Relaxed crystal structures

ZrNb2SiC (Cmcm), relaxed in r2SCAN:
{"group": "Cmcm", "cell": {"a": 3.348, "b": 10.553, "c": 8.609}, "sites": [["Zr", "4c", 0, 0.0577, 0.25], ["Nb", "8f", 0, 0.3656, 0.0523], ["Si", "4c", 0, 0.7571, 0.25], ["C", "4a", 0, 0, 0]]}
